Relaxed structures from a DFT study of S substituting for Al at the coincidence interface of NiAl(110) with Si-terminated 3C-SiC(111)

They can include metastable forms and reference structures, such as a clean host or a free molecule. Learned potentials proposed many of the starting structures, and made any amorphous part.

A slab (Al59C56Ni60SSi56, net moment 1.9 μB), relaxed in r2SCAN with the first 48 atoms held:
232
Lattice="0 8.0993 0 -14.3177 0 0 0 0 33.24" pbc="T T F"
Si -14.271 0.016 14.029
Si -2.995 0.574 14.04
Si -0.983 2.911 14
Si -4.018 3.498 13.998
Si -13.252 5.197 14.044
Si -1.98 5.768 14.022
Si -5.034 6.35 14.031
Si -8.126 6.944 14.022
Si -6.059 1.154 14.105
Si -9.154 1.729 14.142
Si -12.248 2.318 14.051
Si -7.07 4.089 14.058
Si -10.185 4.643 14.057
Si -11.228 7.547 14.056
C -2.678 2.324 14.635
C -5.705 2.917 14.592
C -0.622 4.632 14.622
C -3.672 5.217 14.618
C -12.92 6.954 14.571
C -1.64 7.537 14.625
C -4.682 0.003 14.721
C -10.888 1.192 14.744
C -13.958 1.771 14.692
C -8.787 3.513 14.713
C -11.867 4.051 14.686
C -6.752 5.821 14.674
C -9.829 6.373 14.699
C -7.776 0.564 14.789
Al -10.721 2.905 16.445
Ni -0.546 0.825 16.458
Ni -3.714 1.017 16.47
Al -13.605 2.851 16.503
Al -2.242 3.004 16.506
Al -5.167 3.062 16.527
Ni -9.293 4.966 16.465
Al -13.447 6.874 16.506
Al -2.092 6.977 16.52
Al -7.948 3.015 16.563
Ni -12.108 4.766 16.646
Ni -0.666 4.854 16.634
Ni -3.642 5.084 16.633
Ni -6.503 5.178 16.638
Al -10.624 6.894 16.598
Al -7.863 7.052 16.592
Al -5.022 7.127 16.579
Ni -11.882 0.852 16.651
Ni -6.678 0.978 16.685
Ni -9.283 0.918 16.761
Si -3.042 0.544 6.502
Si -6.115 1.131 6.514
Si -9.178 1.706 6.527
Si -12.237 2.282 6.518
Si -0.994 2.859 6.505
Si -4.072 3.437 6.508
Si -7.138 4.016 6.524
Si -10.189 4.599 6.529
Si -13.256 5.172 6.512
Si -2.015 5.748 6.5
Si -5.091 6.333 6.505
Si -8.151 6.918 6.52
Si -11.214 7.49 6.52
Si -14.284 8.065 6.506
C -7.808 0.56 7.126
C -10.874 1.133 7.127
C -13.941 1.711 7.104
C -2.697 2.289 7.098
C -5.767 2.871 7.121
C -8.831 3.446 7.137
C -11.889 4.025 7.121
C -0.642 4.603 7.099
C -3.718 5.184 7.096
C -6.787 5.762 7.113
C -9.846 6.344 7.125
C -12.915 6.918 7.111
C -1.67 7.493 7.096
C -4.743 8.077 7.102
Si -7.803 0.567 9.029
Si -10.87 1.142 9.028
Si -13.94 1.717 9.007
Si -2.695 2.296 9.002
Si -5.763 2.876 9.024
Si -8.825 3.453 9.039
Si -11.887 4.032 9.025
Si -0.64 4.612 9.001
Si -3.713 5.192 9
Si -6.781 5.771 9.016
Si -9.844 6.352 9.028
Si -12.912 6.925 9.014
Si -1.666 7.501 9.001
Si -4.738 8.083 9.007
C -12.57 0.569 9.635
C -1.327 1.146 9.613
C -4.396 1.723 9.628
C -13.591 3.458 9.622
C -2.342 4.042 9.605
C -5.413 4.623 9.626
C -8.479 5.201 9.643
C -11.542 5.778 9.639
C -0.294 6.355 9.62
C -3.368 6.934 9.616
C -6.436 7.513 9.634
C -7.46 2.304 9.662
C -10.523 2.88 9.66
C -9.501 8.096 9.651
Si -9.499 0.006 11.547
Si -12.574 0.575 11.53
Si -1.327 1.154 11.507
Si -4.392 1.73 11.529
Si -13.593 3.47 11.516
Si -2.34 4.053 11.497
Si -5.406 4.628 11.521
Si -8.472 5.2 11.537
Si -11.544 5.78 11.537
Si -0.29 6.361 11.52
Si -3.358 6.942 11.515
Si -6.425 7.523 11.53
Si -7.451 2.308 11.568
Si -10.519 2.886 11.562
C -14.276 0.018 12.13
C -3.024 0.584 12.138
C -0.979 2.897 12.112
C -4.033 3.479 12.107
C -13.238 5.202 12.133
C -1.99 5.793 12.117
C -5.059 6.376 12.136
C -8.129 6.953 12.148
C -6.089 1.149 12.181
C -9.153 1.736 12.216
C -12.23 2.316 12.159
C -7.105 4.06 12.155
C -10.17 4.632 12.163
C -11.192 7.531 12.16
Al -2.145 0.926 18.438
Ni -0.657 6.974 18.449
Al -13.56 0.881 18.5
Al -5.04 0.971 18.541
Ni -12.136 2.876 18.55
Ni -0.734 2.914 18.514
Ni -6.501 3.004 18.52
Ni -3.639 2.973 18.477
Al -2.148 4.974 18.548
Ni -12.106 6.941 18.51
Ni -3.563 7.025 18.534
Ni -9.325 2.937 18.553
Al -13.573 4.923 18.564
Al -10.697 4.935 18.568
Al -7.896 4.994 18.583
Al -5.036 5.015 18.582
Ni -9.27 7.005 18.614
Ni -6.449 7.056 18.618
Al -10.704 0.897 18.674
Al -7.886 0.949 18.701
Ni -3.567 0.915 20.52
Ni -0.725 0.932 20.498
Al -2.164 2.938 20.549
Al -13.596 6.994 20.544
Ni -12.185 0.932 20.596
Ni -6.412 0.905 20.641
Al -13.608 2.936 20.555
Al -10.735 2.946 20.604
Al -5.011 2.946 20.581
Al -7.865 2.955 20.616
Ni -12.169 4.961 20.565
Ni -9.301 4.974 20.586
Ni -6.429 4.98 20.596
Ni -3.573 4.969 20.585
Ni -0.723 4.967 20.569
Al -10.741 6.984 20.609
Al -7.86 6.993 20.648
Al -4.985 7.003 20.61
Al -2.133 7.003 20.552
Ni -9.302 0.917 20.686
Al -13.626 0.92 22.581
Al -10.755 0.921 22.624
Al -7.854 0.92 22.645
Al -4.961 0.92 22.646
Al -2.145 0.919 22.587
Ni -12.19 2.946 22.615
Ni -9.312 2.937 22.629
Ni -6.408 2.932 22.641
Ni -3.563 2.946 22.628
Ni -0.717 2.948 22.593
Al -13.601 4.973 22.578
Al -10.747 4.971 22.602
Al -7.868 4.966 22.617
Al -4.998 4.965 22.631
Al -2.144 4.97 22.599
Ni -12.192 7.006 22.607
Ni -9.315 7.003 22.645
Ni -3.561 6.989 22.648
Ni -0.715 6.993 22.582
Ni -6.408 6.994 22.668
Ni -12.173 0.922 24.599
Ni -9.317 0.918 24.637
Ni -6.438 0.917 24.644
Ni -0.692 0.92 24.597
Al -13.603 2.942 24.621
Al -10.755 2.948 24.63
Al -7.891 2.949 24.626
Al -2.111 2.942 24.623
Ni -12.192 4.963 24.607
Ni -9.328 4.971 24.614
Ni -6.45 4.976 24.635
Ni -0.698 4.963 24.587
Al -13.601 6.993 24.616
Al -10.762 6.99 24.631
Al -7.895 6.991 24.639
Al -2.102 6.995 24.627
Ni -3.514 0.919 24.692
Al -5.002 2.948 24.676
Ni -3.552 4.972 24.667
Al -4.996 6.993 24.689
Ni -9.34 2.948 26.544
Ni -6.529 2.968 26.54
Ni -0.661 2.956 26.533
Ni -12.178 6.992 26.55
Ni -0.652 6.979 26.532
Ni -12.177 2.943 26.55
Ni -3.496 2.895 26.568
Ni -9.348 6.993 26.55
Ni -6.527 6.978 26.55
Ni -3.487 7.051 26.575
Al -13.588 0.919 26.695
Al -10.765 0.921 26.741
Al -13.606 4.967 26.736
Al -10.76 4.968 26.737
Al -5.001 4.971 26.71
Al -2.116 4.971 26.706
Al -7.939 0.922 26.769
Al -5.223 0.925 26.774
Al -7.913 4.971 26.754
S -3.085 0.927 27.506

A slab (Al59C56Ni60SSi56, net moment 10.9 μB), relaxed in r2SCAN with the first 48 atoms held:
232
Lattice="0 8.0993 0 -14.3177 0 0 0 0 33.24" pbc="T T F"
Si -14.271 0.016 14.029
Si -2.995 0.574 14.04
Si -0.983 2.911 14
Si -4.018 3.498 13.998
Si -13.252 5.197 14.044
Si -1.98 5.768 14.022
Si -5.034 6.35 14.031
Si -8.126 6.944 14.022
Si -6.059 1.154 14.105
Si -9.154 1.729 14.142
Si -12.248 2.318 14.051
Si -7.07 4.089 14.058
Si -10.185 4.643 14.057
Si -11.228 7.547 14.056
C -2.678 2.324 14.635
C -5.705 2.917 14.592
C -0.622 4.632 14.622
C -3.672 5.217 14.618
C -12.92 6.954 14.571
C -1.64 7.537 14.625
C -4.682 0.003 14.721
C -10.888 1.192 14.744
C -13.958 1.771 14.692
C -8.787 3.513 14.713
C -11.867 4.051 14.686
C -6.752 5.821 14.674
C -9.829 6.373 14.699
C -7.776 0.564 14.789
Al -10.721 2.905 16.445
Ni -0.546 0.825 16.458
Ni -3.714 1.017 16.47
Al -13.605 2.851 16.503
Al -2.242 3.004 16.506
Al -5.167 3.062 16.527
Ni -9.293 4.966 16.465
Al -13.447 6.874 16.506
Al -2.092 6.977 16.52
Al -7.948 3.015 16.563
Ni -12.108 4.766 16.646
Ni -0.666 4.854 16.634
Ni -3.642 5.084 16.633
Ni -6.503 5.178 16.638
Al -10.624 6.894 16.598
Al -7.863 7.052 16.592
Al -5.022 7.127 16.579
Ni -11.882 0.852 16.651
Ni -6.678 0.978 16.685
Ni -9.283 0.918 16.761
S -11.537 5.76 4.858
Si -9.176 1.692 6.443
Si -2.014 5.768 6.446
Si -3.039 0.553 6.473
Si -6.109 1.133 6.481
Si -12.256 2.274 6.507
Si -0.988 2.847 6.454
Si -4.069 3.446 6.47
Si -7.129 4.036 6.462
Si -5.083 6.342 6.474
Si -8.153 6.919 6.529
Si -14.286 8.058 6.524
Si -10.288 4.676 6.592
Si -13.14 5.206 6.584
Si -11.24 7.363 6.592
C -10.887 1.068 7.006
C -8.885 3.48 7
C -0.58 4.622 6.977
C -7.815 0.571 7.104
C -13.944 1.706 7.103
C -2.691 2.301 7.078
C -5.776 2.879 7.091
C -3.707 5.188 7.074
C -6.785 5.768 7.101
C -1.67 7.496 7.091
C -4.74 8.084 7.089
C -11.893 3.984 7.212
C -9.828 6.348 7.22
C -12.931 6.927 7.211
Si -7.802 0.571 9.012
Si -10.872 1.114 9.003
Si -13.947 1.715 9.013
Si -2.694 2.3 8.982
Si -5.761 2.883 8.998
Si -8.837 3.464 8.993
Si -0.621 4.62 8.972
Si -3.709 5.197 8.979
Si -6.774 5.772 9.007
Si -1.674 7.502 8.999
Si -4.737 8.088 8.993
Si -11.893 4.011 9.088
Si -9.83 6.351 9.094
Si -12.925 6.929 9.086
C -12.567 0.577 9.638
C -1.33 1.147 9.603
C -4.396 1.73 9.607
C -7.469 2.316 9.614
C -10.516 2.857 9.632
C -13.601 3.455 9.625
C -2.326 4.049 9.565
C -5.407 4.626 9.607
C -8.47 5.19 9.64
C -0.305 6.352 9.625
C -3.37 6.936 9.604
C -6.438 7.518 9.617
C -9.498 0.004 9.65
C -11.542 5.771 9.668
Si -12.571 0.581 11.541
Si -1.331 1.155 11.506
Si -4.391 1.734 11.518
Si -13.602 3.47 11.527
Si -2.333 4.057 11.484
Si -5.401 4.629 11.513
Si -8.464 5.191 11.541
Si -0.3 6.358 11.53
Si -3.361 6.943 11.511
Si -6.425 7.524 11.524
Si -9.497 0.011 11.555
Si -7.453 2.314 11.552
Si -10.511 2.875 11.561
Si -11.544 5.777 11.562
C -14.277 0.019 12.12
C -3.027 0.585 12.127
C -12.228 2.321 12.15
C -0.982 2.896 12.104
C -4.027 3.481 12.088
C -7.099 4.058 12.144
C -13.243 5.202 12.13
C -1.995 5.792 12.108
C -5.061 6.377 12.124
C -8.129 6.95 12.136
C -6.091 1.154 12.159
C -9.148 1.737 12.207
C -10.165 4.624 12.153
C -11.192 7.533 12.157
Al -2.138 0.927 18.43
Ni -0.646 6.976 18.446
Al -13.551 0.882 18.5
Al -5.043 0.973 18.532
Ni -12.133 2.877 18.549
Ni -9.334 2.939 18.548
Ni -0.722 2.916 18.508
Ni -6.51 3.003 18.517
Ni -3.637 2.979 18.469
Al -2.138 4.975 18.548
Ni -12.103 6.945 18.511
Ni -3.558 7.023 18.525
Al -13.564 4.925 18.572
Al -10.703 4.938 18.579
Al -7.908 4.995 18.586
Al -5.041 5.017 18.58
Ni -9.28 7.006 18.612
Ni -6.459 7.059 18.609
Al -10.706 0.899 18.68
Al -7.9 0.951 18.7
Ni -3.56 0.917 20.493
Ni -0.71 0.935 20.483
Al -2.15 2.941 20.537
Al -2.117 7.006 20.539
Ni -12.177 0.936 20.609
Ni -6.425 0.909 20.618
Al -13.599 2.939 20.57
Al -10.737 2.951 20.618
Al -7.881 2.96 20.614
Al -5.015 2.951 20.561
Ni -12.168 4.965 20.597
Ni -9.312 4.979 20.607
Ni -6.445 4.984 20.589
Ni -3.564 4.972 20.57
Ni -0.704 4.969 20.575
Al -13.588 6.997 20.559
Al -10.745 6.987 20.625
Al -7.875 6.996 20.647
Al -4.989 7.006 20.588
Ni -9.315 0.92 20.702
Al -2.137 0.922 22.548
Al -13.625 0.922 22.58
Al -7.849 0.923 22.638
Al -4.976 0.924 22.586
Ni -6.42 2.942 22.618
Ni -12.176 2.952 22.648
Ni -3.56 2.954 22.594
Ni -0.718 2.955 22.608
Al -13.587 4.975 22.619
Al -10.742 4.974 22.648
Al -7.885 4.97 22.635
Al -4.998 4.968 22.593
Al -2.137 4.972 22.584
Ni -12.178 7.004 22.644
Ni -6.416 6.992 22.644
Ni -3.557 6.989 22.611
Ni -0.716 6.988 22.598
Al -10.761 0.925 22.655
Ni -9.318 2.94 22.656
Ni -9.321 7.006 22.672
Ni -12.204 0.924 24.612
Ni -9.294 0.921 24.619
Ni -6.409 0.919 24.623
Ni -3.557 0.922 24.593
Ni -0.727 0.924 24.594
Al -13.624 2.948 24.624
Al -7.846 2.949 24.628
Al -4.99 2.948 24.622
Al -2.149 2.946 24.62
Ni -6.413 4.979 24.605
Ni -3.564 4.975 24.605
Ni -0.728 4.966 24.607
Al -13.624 6.993 24.622
Al -7.85 6.994 24.64
Al -4.984 6.998 24.637
Al -2.141 6.997 24.622
Al -10.741 2.961 24.709
Ni -12.165 4.966 24.677
Ni -9.319 4.972 24.676
Al -10.748 6.981 24.712
Ni -12.29 2.902 26.54
Ni -9.189 2.907 26.537
Ni -6.403 2.948 26.545
Ni -3.571 2.948 26.541
Ni -0.742 2.947 26.547
Ni -12.29 7.034 26.542
Ni -9.195 7.036 26.544
Ni -3.56 6.996 26.549
Ni -0.738 6.992 26.549
Ni -6.404 6.999 26.554
Al -10.743 0.922 26.698
Al -7.839 0.923 26.748
Al -4.985 0.923 26.738
Al -2.148 0.922 26.735
Al -13.627 4.97 26.722
Al -7.838 4.971 26.716
Al -4.992 4.972 26.733
Al -2.152 4.97 26.733
Al -13.638 0.92 26.751

A slab (Al59C56Ni60SSi56, net moment 13.5 μB), relaxed in r2SCAN with the first 48 atoms held:
232
Lattice="0 8.0993 0 -14.3177 0 0 0 0 33.24" pbc="T T F"
Si -14.271 0.016 14.029
Si -2.995 0.574 14.04
Si -0.983 2.911 14
Si -4.018 3.498 13.998
Si -13.252 5.197 14.044
Si -1.98 5.768 14.022
Si -5.034 6.35 14.031
Si -8.126 6.944 14.022
Si -6.059 1.154 14.105
Si -9.154 1.729 14.142
Si -12.248 2.318 14.051
Si -7.07 4.089 14.058
Si -10.185 4.643 14.057
Si -11.228 7.547 14.056
C -2.678 2.324 14.635
C -5.705 2.917 14.592
C -0.622 4.632 14.622
C -3.672 5.217 14.618
C -12.92 6.954 14.571
C -1.64 7.537 14.625
C -4.682 0.003 14.721
C -10.888 1.192 14.744
C -13.958 1.771 14.692
C -8.787 3.513 14.713
C -11.867 4.051 14.686
C -6.752 5.821 14.674
C -9.829 6.373 14.699
C -7.776 0.564 14.789
Al -10.721 2.905 16.445
Ni -0.546 0.825 16.458
Ni -3.714 1.017 16.47
Al -13.605 2.851 16.503
Al -2.242 3.004 16.506
Al -5.167 3.062 16.527
Ni -9.293 4.966 16.465
Al -13.447 6.874 16.506
Al -2.092 6.977 16.52
Al -7.948 3.015 16.563
Ni -12.108 4.766 16.646
Ni -0.666 4.854 16.634
Ni -3.642 5.084 16.633
Ni -6.503 5.178 16.638
Al -10.624 6.894 16.598
Al -7.863 7.052 16.592
Al -5.022 7.127 16.579
Ni -11.882 0.852 16.651
Ni -6.678 0.978 16.685
Ni -9.283 0.918 16.761
Si -3.043 0.544 6.5
Si -6.114 1.128 6.512
Si -9.175 1.708 6.521
Si -12.237 2.284 6.515
Si -0.993 2.858 6.503
Si -4.071 3.438 6.506
Si -7.136 4.019 6.519
Si -10.193 4.599 6.524
Si -13.257 5.174 6.511
Si -2.016 5.751 6.498
Si -5.091 6.333 6.503
Si -8.155 6.916 6.517
Si -11.215 7.493 6.516
Si -14.284 8.065 6.504
C -7.809 0.558 7.125
C -10.873 1.135 7.126
C -13.941 1.709 7.106
C -2.698 2.289 7.099
C -5.767 2.869 7.12
C -8.83 3.448 7.134
C -11.892 4.025 7.124
C -0.644 4.603 7.098
C -3.719 5.183 7.098
C -6.787 5.764 7.114
C -9.85 6.344 7.125
C -12.915 6.918 7.112
C -1.67 7.495 7.097
C -4.743 8.076 7.104
Si -7.803 0.566 9.028
Si -10.869 1.142 9.028
Si -13.94 1.716 9.009
Si -2.695 2.296 9.003
Si -5.763 2.875 9.024
Si -8.825 3.454 9.037
Si -11.888 4.032 9.027
Si -0.641 4.611 9.002
Si -3.714 5.191 9.002
Si -6.781 5.771 9.017
Si -9.846 6.351 9.028
Si -12.912 6.924 9.015
Si -1.667 7.501 9.002
Si -4.738 8.082 9.009
C -12.569 0.569 9.634
C -1.327 1.146 9.613
C -4.396 1.723 9.628
C -13.592 3.458 9.622
C -2.343 4.041 9.605
C -5.414 4.623 9.625
C -8.479 5.201 9.642
C -11.542 5.778 9.64
C -0.294 6.355 9.62
C -3.368 6.933 9.616
C -6.436 7.513 9.634
C -9.501 8.096 9.649
C -7.46 2.304 9.66
C -10.523 2.881 9.659
Si -9.499 0.006 11.547
Si -12.573 0.575 11.53
Si -1.327 1.154 11.508
Si -4.392 1.73 11.529
Si -13.593 3.47 11.517
Si -2.34 4.053 11.498
Si -5.406 4.628 11.521
Si -8.472 5.2 11.536
Si -11.544 5.78 11.538
Si -0.29 6.361 11.52
Si -3.358 6.941 11.515
Si -6.425 7.523 11.53
Si -7.451 2.308 11.567
Si -10.519 2.886 11.561
C -14.276 0.018 12.13
C -3.024 0.584 12.137
C -0.978 2.897 12.111
C -4.033 3.479 12.106
C -13.239 5.202 12.132
C -1.99 5.793 12.116
C -5.059 6.376 12.135
C -8.13 6.953 12.147
C -6.089 1.149 12.18
C -9.153 1.736 12.215
C -12.23 2.316 12.158
C -7.105 4.06 12.154
C -10.17 4.632 12.162
C -11.192 7.531 12.16
Al -2.141 0.927 18.428
Ni -0.648 6.973 18.445
Al -13.548 0.881 18.499
Al -5.049 0.972 18.538
Ni -0.723 2.916 18.509
Ni -6.508 3.006 18.52
Ni -3.643 2.977 18.471
Al -2.145 4.975 18.543
Ni -12.098 6.943 18.513
Ni -3.564 7.025 18.526
Ni -12.128 2.876 18.555
Ni -9.328 2.936 18.557
Al -13.563 4.925 18.564
Al -10.695 4.937 18.573
Al -7.902 4.995 18.583
Al -5.042 5.017 18.581
Ni -9.273 7.008 18.62
Ni -6.46 7.057 18.618
Al -10.701 0.898 18.682
Al -7.894 0.951 18.704
Ni -3.563 0.916 20.489
Ni -0.712 0.934 20.477
Al -2.155 2.941 20.53
Al -13.586 6.997 20.544
Al -2.122 7.005 20.532
Ni -12.169 0.934 20.615
Ni -6.436 0.908 20.642
Al -13.6 2.938 20.556
Al -10.723 2.948 20.623
Al -5.022 2.948 20.568
Al -7.876 2.956 20.627
Ni -12.155 4.963 20.575
Ni -9.299 4.977 20.594
Ni -6.447 4.983 20.594
Ni -3.571 4.971 20.573
Ni -0.71 4.97 20.559
Al -10.73 6.988 20.628
Al -4.995 7.007 20.597
Ni -9.3 0.919 20.712
Al -7.873 6.997 20.663
Al -2.14 0.923 22.538
Al -13.621 0.924 22.579
Al -4.972 0.923 22.591
Ni -12.186 2.948 22.615
Ni -6.429 2.932 22.637
Ni -3.555 2.956 22.584
Ni -0.715 2.954 22.59
Al -13.6 4.976 22.577
Al -10.734 4.974 22.623
Al -7.867 4.968 22.645
Al -5 4.968 22.6
Al -2.133 4.972 22.579
Ni -12.188 7.013 22.609
Ni -3.55 6.986 22.603
Ni -0.712 6.993 22.575
Al -10.746 0.925 22.676
Al -7.875 0.922 22.703
Ni -9.301 2.935 22.673
Ni -9.307 7.009 22.694
Ni -6.426 6.998 22.668
Ni -12.225 0.924 24.62
Ni -6.38 0.92 24.642
Ni -3.542 0.923 24.596
Ni -0.741 0.924 24.571
Al -13.62 2.945 24.617
Al -2.131 2.949 24.606
Al -10.777 2.95 24.648
Al -4.961 2.951 24.609
Ni -12.203 4.966 24.59
Ni -6.393 4.979 24.633
Ni -3.539 4.975 24.612
Ni -0.705 4.966 24.604
Al -13.62 6.996 24.611
Al -4.954 6.996 24.623
Al -2.122 6.994 24.608
Al -7.848 2.951 24.682
Ni -9.311 4.974 24.671
Al -10.786 6.994 24.654
Al -7.851 6.996 24.698
Ni -9.363 0.921 24.757
Ni -0.725 2.948 26.544
Ni -12.248 2.961 26.534
Ni -6.316 2.969 26.536
Ni -3.526 2.955 26.536
Ni -12.26 6.975 26.536
Ni -6.31 6.982 26.547
Ni -3.517 6.99 26.544
Ni -0.719 6.992 26.543
Ni -9.357 2.914 26.565
Ni -9.366 7.035 26.574
Al -13.637 0.921 26.696
Al -2.119 0.922 26.733
Al -13.605 4.967 26.738
Al -10.766 4.972 26.701
Al -7.855 4.975 26.71
Al -2.118 4.971 26.739
Al -7.614 0.924 26.773
Al -4.907 0.925 26.766
Al -4.95 4.972 26.757
S -9.763 0.928 27.459
